Relaxed surfaces of PbLa2Br2 (P-3m1)

Miller indices refer to the conventional cell with roughly a = 4.6 Å, c = 10.3 Å. A slab's termination, or an adsorbate's site, needn't be the most stable one. Unless it was free, the lattice is the bulk crystal's, which may come from another functional.

A (0001) slab (4 Br, 4 La and 2 Pb atoms), relaxed in r2SCAN+rVV10:
10
Lattice="4.6135 0 0 -2.3068 3.9954 0 0 0 32.0461" pbc="T T F"
Br 0 2.664 7.767
La 2.307 1.332 9.415
Pb 0 0 11.244
La 0 2.664 13.071
Br 2.307 1.332 14.68
Br 0 2.664 17.366
La 2.307 1.332 18.975
Pb 0 0 20.802
La 0 2.664 22.631
Br 2.307 1.332 24.279
